Relaxed crystal structures

BiAsO3 (P-1), relaxed in r2SCAN:
{"group": "P-1", "cell": {"a": 4.766, "b": 5.411, "c": 6.871, "alpha": 110.23, "beta": 108.81, "gamma": 92.96}, "sites": [["Bi", "2i", 0.5728, 0.3539, 0.7084], ["As", "2i", 1.1236, 0.8872, 0.7777], ["O", "2i", 0.7856, 0.6493, 0.5828], ["O", "2i", 0.3017, 0.9357, 0.599], ["O", "2i", 0.3148, 0.656, 0.8737]]}
